Relaxed structures from a DFT study of H2O adsorbed on GaN(10-10), with one NH2 on each top Ga and one H on each top N

They can include metastable forms and reference structures, such as a clean host or a free molecule. Learned potentials proposed many of the starting structures, and made any amorphous part.

A slab (Ga48H38N60O), relaxed in r2SCAN+rVV10 with the first 72 atoms held:
147
Lattice="10.8451 0 0 -4.9375 9.0948 0 0 0 31" pbc="T T F"
H 2.153 0.94 5
H 4.947 2.454 5.001
H 7.739 3.969 5
H -0.313 5.485 5.001
H 2.476 7.003 5
H 5.271 8.517 5.001
H 4.32 0.944 5.148
H 7.113 2.458 5.148
H -0.94 3.975 5.149
H 1.854 5.49 5.149
H 4.644 7.007 5.148
H -3.407 8.523 5.148
N 1.445 0.383 5.471
N 4.237 1.899 5.471
N 7.03 3.414 5.471
N -1.023 4.93 5.472
N 1.769 6.446 5.472
N 4.561 7.962 5.471
H 8.385 1.216 6.479
H 0.332 2.733 6.479
H 3.125 4.248 6.479
H 5.918 5.764 6.479
H -2.135 7.279 6.479
H 0.656 8.796 6.479
Ga 1.394 0.711 7.309
Ga 4.186 2.227 7.309
Ga 6.979 3.743 7.309
Ga -1.074 5.258 7.309
Ga 1.718 6.775 7.31
Ga 4.51 8.29 7.309
N 8.537 0.934 7.448
N 0.484 2.45 7.448
N 3.276 3.966 7.448
N 6.068 5.481 7.448
N -1.985 6.997 7.448
N 0.807 8.513 7.448
Ga 6.809 0.778 8.312
N 3.084 0.95 8.274
Ga -1.244 2.294 8.312
N 5.876 2.466 8.274
Ga 1.548 3.81 8.312
N 8.668 3.982 8.274
Ga 4.341 5.326 8.312
N 0.615 5.498 8.275
Ga -3.712 6.841 8.312
N 3.407 7.013 8.274
Ga -0.92 8.357 8.312
N 6.199 8.529 8.274
N 7.122 0.198 10.128
Ga 2.789 1.514 10.105
N -0.93 1.714 10.127
Ga 5.582 3.03 10.106
N 1.862 3.23 10.127
Ga 8.374 4.546 10.106
N 4.654 4.745 10.127
Ga 0.321 6.062 10.106
N -3.399 6.261 10.127
Ga 3.113 7.577 10.106
N -0.607 7.777 10.128
Ga 5.905 9.093 10.105
Ga 5.421 0.001 11.048
N 1.697 0.198 11.031
Ga 8.213 1.517 11.047
N 4.489 1.714 11.031
Ga 0.16 3.033 11.048
N 7.282 3.229 11.032
Ga 2.952 4.549 11.048
N -0.771 4.745 11.031
Ga 5.745 6.064 11.048
N 2.021 6.261 11.031
Ga -2.309 7.58 11.048
N 4.813 7.777 11.031
Ga 1.395 0.759 12.864
N 8.517 0.957 12.877
Ga 4.187 2.277 12.864
N 0.465 2.471 12.88
Ga 6.977 3.789 12.865
N 3.255 3.987 12.879
Ga -1.074 5.306 12.862
N 6.047 5.501 12.875
Ga 1.719 6.822 12.863
N -2.005 7.018 12.874
Ga 4.509 8.339 12.861
N 0.789 8.534 12.875
Ga 6.815 0.76 13.798
N 3.096 0.959 13.788
Ga 9.609 2.272 13.8
N 5.884 2.473 13.794
Ga 1.559 3.785 13.806
N -2.164 3.985 13.783
Ga 4.349 5.303 13.803
N 0.629 5.498 13.781
Ga 7.138 6.82 13.794
N 3.421 7.019 13.782
Ga -0.913 8.339 13.793
N 6.209 8.535 13.782
Ga 10.83 0.016 15.6
N 7.117 0.2 15.623
Ga 2.787 1.526 15.612
N 9.906 1.714 15.634
Ga 5.571 3.053 15.617
N 1.859 3.224 15.646
Ga 8.365 4.563 15.599
N 4.642 4.744 15.632
Ga 0.315 6.084 15.594
N 7.437 6.253 15.615
Ga 3.107 7.601 15.598
N -0.611 7.774 15.614
N 1.713 0.157 16.457
N 4.51 1.685 16.494
N 7.299 3.212 16.486
N -0.752 4.725 16.478
N 2.034 6.249 16.47
N 4.829 7.753 16.482
Ga 8.211 1.487 16.59
Ga 0.169 3 16.585
Ga 2.954 4.532 16.602
Ga 5.76 6.024 16.595
Ga -2.295 7.532 16.568
Ga 0.497 9.047 16.586
H 1.583 0.438 17.428
H 7.11 3.598 17.419
H -0.924 5.097 17.417
H 1.849 6.631 17.404
H 4.664 8.103 17.429
H 4.323 1.955 17.462
N 6.091 5.377 18.331
N -1.965 6.944 18.328
N 0.831 8.378 18.318
N 8.513 0.892 18.358
N 0.38 2.425 18.392
N 3.28 4.16 18.411
H 7.88 0.124 18.577
H -0.399 1.804 18.623
H 5.255 4.862 18.624
H -2.632 6.228 18.602
H 0.071 7.747 18.575
H 3.022 3.235 18.735
H 5.772 0.01 19.026
H 1.761 1.647 18.951
H 0.324 3.213 19.031
H 2.845 4.828 19.038
H 6.217 6.117 19.015
H -2.069 7.709 18.989
H 8.319 1.607 19.053
O 2.636 1.177 19.168
H 2.681 1.141 20.127

A slab (Ga48H38N60O), relaxed in r2SCAN+rVV10 with the first 72 atoms held:
147
Lattice="10.8451 0 0 -4.9375 9.0948 0 0 0 31" pbc="T T F"
H 2.153 0.94 5
H 4.947 2.454 5.001
H 7.739 3.969 5
H -0.313 5.485 5.001
H 2.476 7.003 5
H 5.271 8.517 5.001
H 4.32 0.944 5.148
H 7.113 2.458 5.148
H -0.94 3.975 5.149
H 1.854 5.49 5.149
H 4.644 7.007 5.148
H -3.407 8.523 5.148
N 1.445 0.383 5.471
N 4.237 1.899 5.471
N 7.03 3.414 5.471
N -1.023 4.93 5.472
N 1.769 6.446 5.472
N 4.561 7.962 5.471
H 8.385 1.216 6.479
H 0.332 2.733 6.479
H 3.125 4.248 6.479
H 5.918 5.764 6.479
H -2.135 7.279 6.479
H 0.656 8.796 6.479
Ga 1.394 0.711 7.309
Ga 4.186 2.227 7.309
Ga 6.979 3.743 7.309
Ga -1.074 5.258 7.309
Ga 1.718 6.775 7.31
Ga 4.51 8.29 7.309
N 8.537 0.934 7.448
N 0.484 2.45 7.448
N 3.276 3.966 7.448
N 6.068 5.481 7.448
N -1.985 6.997 7.448
N 0.807 8.513 7.448
Ga 6.809 0.778 8.312
N 3.084 0.95 8.274
Ga -1.244 2.294 8.312
N 5.876 2.466 8.274
Ga 1.548 3.81 8.312
N 8.668 3.982 8.274
Ga 4.341 5.326 8.312
N 0.615 5.498 8.275
Ga -3.712 6.841 8.312
N 3.407 7.013 8.274
Ga -0.92 8.357 8.312
N 6.199 8.529 8.274
N 7.122 0.198 10.128
Ga 2.789 1.514 10.105
N -0.93 1.714 10.127
Ga 5.582 3.03 10.106
N 1.862 3.23 10.127
Ga 8.374 4.546 10.106
N 4.654 4.745 10.127
Ga 0.321 6.062 10.106
N -3.399 6.261 10.127
Ga 3.113 7.577 10.106
N -0.607 7.777 10.128
Ga 5.905 9.093 10.105
Ga 5.421 0.001 11.048
N 1.697 0.198 11.031
Ga 8.213 1.517 11.047
N 4.489 1.714 11.031
Ga 0.16 3.033 11.048
N 7.282 3.229 11.032
Ga 2.952 4.549 11.048
N -0.771 4.745 11.031
Ga 5.745 6.064 11.048
N 2.021 6.261 11.031
Ga -2.309 7.58 11.048
N 4.813 7.777 11.031
Ga 1.394 0.759 12.863
N 8.518 0.955 12.875
Ga 4.186 2.275 12.864
N 0.464 2.471 12.877
Ga 6.979 3.791 12.864
N 3.256 3.986 12.879
Ga -1.074 5.306 12.863
N 6.047 5.502 12.88
Ga 1.718 6.823 12.862
N -2.006 7.017 12.876
Ga 4.511 8.338 12.863
N 0.787 8.534 12.876
Ga 6.817 0.759 13.797
N 3.094 0.957 13.786
Ga 9.608 2.272 13.799
N 5.888 2.474 13.784
Ga 1.555 3.787 13.799
N -2.165 3.988 13.786
Ga 4.348 5.302 13.804
N 0.629 5.502 13.782
Ga 7.14 6.82 13.8
N 3.421 7.016 13.782
Ga -0.915 8.337 13.797
N -4.632 8.535 13.785
Ga -0.011 0.021 15.603
N 7.116 0.197 15.62
Ga 2.781 1.533 15.607
N 9.905 1.713 15.626
Ga 5.578 3.043 15.606
N 1.852 3.228 15.632
Ga -2.478 4.563 15.605
N 4.644 4.739 15.642
Ga 0.312 6.081 15.598
N 7.436 6.256 15.63
Ga 3.107 7.603 15.597
N -0.619 7.769 15.619
N 1.716 0.171 16.486
N 4.508 1.68 16.462
N 7.302 3.205 16.483
N -0.751 4.723 16.481
N 2.038 6.245 16.478
N 4.83 7.757 16.474
Ga 8.219 1.474 16.597
Ga 0.16 2.997 16.589
Ga 2.952 4.518 16.586
Ga 5.752 6.036 16.587
Ga -2.297 7.54 16.589
Ga 0.494 9.049 16.581
H 1.545 0.532 17.43
H 4.405 1.978 17.433
H 7.103 3.561 17.423
H -0.932 5.104 17.417
H 1.862 6.62 17.416
H 4.645 8.132 17.412
N 8.55 0.795 18.323
N 0.472 2.364 18.341
N -1.976 6.867 18.322
N 0.809 8.445 18.334
N 3.167 3.956 18.396
N 6.025 5.435 18.362
H 7.79 0.168 18.588
H -0.193 1.627 18.571
H 2.457 3.245 18.587
H 5.203 4.909 18.648
H -2.699 6.207 18.599
H 0.137 7.728 18.595
H 5.646 0.105 19.008
H 8.585 1.506 19.046
H 2.97 4.713 19.046
H 6.098 6.204 19.021
H 4.569 3.004 19.149
H 0.366 3.069 19.063
H -1.932 7.572 19.05
O 5.322 2.414 19.405
H 6.051 3.025 19.546
